Relaxed point defects in AgHg2InS4 (Cm)

Each is one defect in a periodic cell, named by the atoms that it adds and removes. Nearby atoms may have rearranged, and its site needn't be the most stable one. Unless it was free, the lattice is the bulk crystal's, which may come from another functional.

Au in place of one In atom (Ag6AuHg12In5S24), loosely relaxed in r2SCAN+rVV10:
48
Lattice="4.3053 -6.1833 6.4203 4.3053 6.1833 6.4203 -10.8167 -6.1833 6.3277" pbc="T T T"
In -1.536 -2.084 2.967
S -1.546 -4.097 4.478
S -1.526 -0.026 4.451
S -5.473 -4.15 5.183
S 1.95 2.141 5.329
S 2.161 -2.037 5.378
Hg 0.711 0.014 5.715
Hg 0.679 -4.095 5.752
Ag -3.302 -0.146 6.265
Ag 4.27 -6.067 6.405
Ag -3.348 -4.075 6.455
Ag 4.385 -2.052 6.593
Ag 4.062 2.251 6.611
S -2.611 -6.248 7.337
S -2.949 -2.078 7.827
S 4.54 0.103 7.826
S 4.765 -4.141 7.912
S 4.69 4.275 7.89
S 0.597 -4.149 8.346
S 0.455 0.003 8.351
Au -3.946 -7.154 9.02
Hg -0.894 2.201 9.098
Hg -0.908 -6.206 9.159
Hg -8.253 -4.275 9.168
Hg -0.75 -2.116 9.2
In -4.939 -1.917 9.185
Hg -8.503 -8.65 9.324
S -5.938 -5.233 9.374
In 2.842 -4.137 9.412
In 2.697 0.02 9.411
S -4.939 -8.389 10.776
S -5.232 -3.894 10.785
S -4.873 0.025 10.779
S 2.678 -2.07 10.851
Hg -2.434 -0.06 11.489
S -1.246 -6.263 11.616
Hg -2.863 -4.391 11.556
S -1.355 -2.259 11.646
S 6.401 0.049 11.636
Hg -2.74 -8.378 12.002
Hg 4.917 -1.947 12.043
Ag 0.897 -2.255 12.801
S 1.315 -4.314 14.145
S -2.77 -4.049 14.443
S -2.868 -8.121 14.594
S 4.872 -2.048 14.708
Hg -4.102 -6.047 15.493
In -0.592 -4.14 15.664

Au in place of one In atom (Ag6AuHg12In5S24, charge +2), loosely relaxed in r2SCAN+rVV10:
48
Lattice="4.3053 -6.1833 6.4203 4.3053 6.1833 6.4203 -10.8167 -6.1833 6.3277" pbc="T T T"
In -1.639 -2.033 2.96
S -1.505 -4.108 4.404
S -1.629 0.013 4.45
S -5.462 -4.216 5.153
S 2.205 -2.047 5.276
S 1.963 2.066 5.397
Hg 0.65 -0.098 5.533
Hg 0.78 -4.132 5.593
Ag -3.258 -4.072 6.299
Ag -3.345 -0.167 6.399
Ag 4.043 2.15 6.79
S -2.781 -6.169 7.511
S -2.907 -2.171 7.79
S 4.565 -0.038 7.792
S 4.553 4.313 7.827
S 4.736 -4.127 7.899
S 0.601 -4.108 8.223
S 0.507 -0.004 8.226
Au -4.279 -6.653 9.122
Hg -0.754 -6.057 9.144
Hg -0.878 2.032 9.062
Hg -8.681 -8.642 9.203
In -4.896 -2.06 9.165
Hg -0.675 -2.065 9.153
In 2.806 -4.116 9.379
Hg -8.418 -3.698 9.38
In 2.716 -0.006 9.37
S -5.945 -5.485 10.35
S -4.948 -8.411 10.658
S -4.885 -0.025 10.685
S 2.692 -2.053 10.86
S -5.024 -3.81 11.029
Hg -2.511 -0.079 11.448
S -1.223 -6.323 11.575
S -1.244 -2.183 11.592
S 6.436 -0.038 11.617
Hg -2.683 -8.397 11.726
Hg -2.624 -4.31 11.881
Hg 4.909 -1.987 12.126
Ag -6.491 -12.197 12.675
Ag -6.356 -8.317 12.767
Ag 0.954 -2.09 12.804
S 1.317 -4.215 14.055
S -2.772 -8.273 14.451
S -2.833 -4.147 14.518
S 4.739 -2.05 14.736
Hg -4.119 -6.229 15.479
In -0.592 -4.212 15.573

Au in place of one In atom (Ag6AuHg12In5S24, charge -2), loosely relaxed in r2SCAN+rVV10:
48
Lattice="4.3053 -6.1833 6.4203 4.3053 6.1833 6.4203 -10.8167 -6.1833 6.3277" pbc="T T T"
In -1.553 -2.089 2.999
S -1.574 -4.113 4.511
S -1.398 -0.001 4.451
S -5.516 -4.112 5.215
S 2.13 -2.131 5.298
S 2.135 2.113 5.287
Hg 0.656 -4.134 5.817
Hg 0.895 -0.006 5.76
Ag -3.159 0.011 6.217
Ag 4.252 -6.189 6.493
Ag -3.43 -4.006 6.554
S -2.495 -6.197 7.372
S -2.991 -1.944 7.829
S 4.541 -0.008 7.827
S 4.634 -4.123 7.872
S 4.615 4.115 7.874
Au -4.706 -6.216 8.139
S -7.047 -6.197 8.227
S 0.505 -4.202 8.407
S 0.516 0.004 8.363
Hg -8.302 -4.141 9.144
Hg -8.334 -8.224 9.152
Hg -0.841 -2.136 9.15
Hg -0.824 2.145 9.182
In 2.761 -4.105 9.408
In -4.846 -2.085 9.43
Hg -1.4 -6.172 9.488
In 2.745 -0.005 9.469
S -4.837 -8.176 10.713
S -4.844 -4.145 10.734
S -4.898 0.016 10.846
S 2.74 -2.083 10.926
S -1.192 -2.056 11.61
S 6.358 -0.005 11.691
S -1.23 -6.171 11.868
Hg -2.753 -8.317 12.009
Hg -2.749 -4.022 12.015
Hg -2.655 -0.002 12.059
Hg 4.97 -2.07 12.232
Ag -6.36 -8.292 12.705
Ag -6.374 -4.095 12.722
Ag 0.893 -2.216 12.949
S 1.328 -4.245 14.274
S -2.748 -8.217 14.679
S -2.754 -4.141 14.679
S 4.811 -1.982 14.825
Hg -4.151 -6.182 15.548
In -0.545 -4.069 15.845

Au in place of one In atom (Ag6AuHg12In5S24, charge -1, atomic moments summing to 0.8 μB), loosely relaxed in r2SCAN+rVV10:
48
Lattice="4.3053 -6.1833 6.4203 4.3053 6.1833 6.4203 -10.8167 -6.1833 6.3277" pbc="T T T"
In -1.579 -2.06 2.95
S -1.538 0.004 4.442
S -1.578 -4.105 4.453
S -5.51 -4.146 5.19
S 2.081 -2.075 5.168
S 2.138 2.089 5.2
Hg 0.785 0.027 5.606
Hg 0.709 -4.118 5.657
Ag -10.795 -6.186 6.34
Ag -3.368 -3.991 6.405
Ag -3.255 -0.049 6.406
Ag 4.219 -2.002 6.48
S -2.793 -6.117 7.51
S 4.588 -4.102 7.804
S -2.965 -2.049 7.841
S 4.569 0.063 7.83
S 4.58 4.107 7.814
S -6.851 -6.168 8.321
S 0.515 -4.116 8.287
S 0.516 0.009 8.263
Hg -8.331 -8.065 9.008
Hg -8.335 -4.257 9.025
Au -4.223 -6.905 9.169
Hg -0.956 -6.169 9.209
Hg -0.787 -2.052 9.185
Hg -0.826 2.071 9.171
In 2.738 -4.116 9.375
In -4.855 -2.15 9.433
In 2.725 0.008 9.402
S -4.798 -4.221 10.726
S -4.778 -0.046 10.837
S -4.868 -8.383 10.905
S 2.742 -2.062 10.87
S -1.162 -2.081 11.622
S -1.147 -6.186 11.661
S 6.401 0.006 11.661
Hg -2.672 -4.105 11.966
Hg -2.606 -8.239 12.053
Hg 5.034 -2.075 12.064
Hg -2.603 -0.041 12.245
Ag -6.38 -4.088 12.647
Ag 0.985 -2.114 12.874
S 1.345 -4.181 14.2
S -2.736 -4.112 14.642
S -2.751 -8.23 14.686
S 4.795 -2.043 14.709
Hg -4.088 -6.146 15.517
In -0.539 -4.17 15.795

Au in place of one In atom (Ag6AuHg12In5S24, charge +1, atomic moments summing to 0.8 μB), loosely relaxed in r2SCAN+rVV10:
48
Lattice="4.3053 -6.1833 6.4203 4.3053 6.1833 6.4203 -10.8167 -6.1833 6.3277" pbc="T T T"
In -1.598 -2.037 2.954
S -1.476 -4.109 4.394
S -1.597 -0.002 4.458
S -5.471 -4.177 5.17
S 2.2 -2.045 5.292
S 1.943 2.107 5.425
Hg 0.678 -0.068 5.576
Hg 0.776 -4.124 5.659
Ag -3.243 -4.011 6.261
Ag -3.347 -0.13 6.342
Ag 4.033 2.159 6.798
S -2.737 -6.139 7.43
S -2.9 -2.117 7.788
S 4.569 -0.039 7.785
S 4.612 4.311 7.854
S 4.786 -4.153 7.951
S 0.614 -4.139 8.272
S 0.502 -0.018 8.26
Au -4.281 -6.71 9.018
Hg -0.864 -6.104 9.14
Hg -0.862 2.06 9.077
Hg -8.602 -8.693 9.224
Hg -0.7 -2.103 9.17
In -4.881 -2.018 9.162
In 2.835 -4.126 9.398
Hg -8.285 -3.834 9.375
In 2.724 -0.016 9.372
S -6.041 -5.42 10.127
S -4.969 -8.416 10.665
S -4.873 -0.032 10.725
S 2.671 -2.063 10.864
S -5.12 -3.797 10.979
Hg -2.468 -0.072 11.464
S -1.254 -6.284 11.591
S -1.265 -2.21 11.618
S 6.43 -0.03 11.618
Hg -2.719 -8.373 11.723
Hg -2.747 -4.31 11.756
Hg 4.878 -1.968 12.119
Ag -6.516 -12.185 12.702
Ag -6.378 -8.358 12.801
Ag 0.935 -2.127 12.858
S 1.321 -4.238 14.106
S -2.769 -8.246 14.464
S -2.806 -4.162 14.481
S 4.778 -2.043 14.745
Hg -4.11 -6.225 15.477
In -0.59 -4.21 15.617
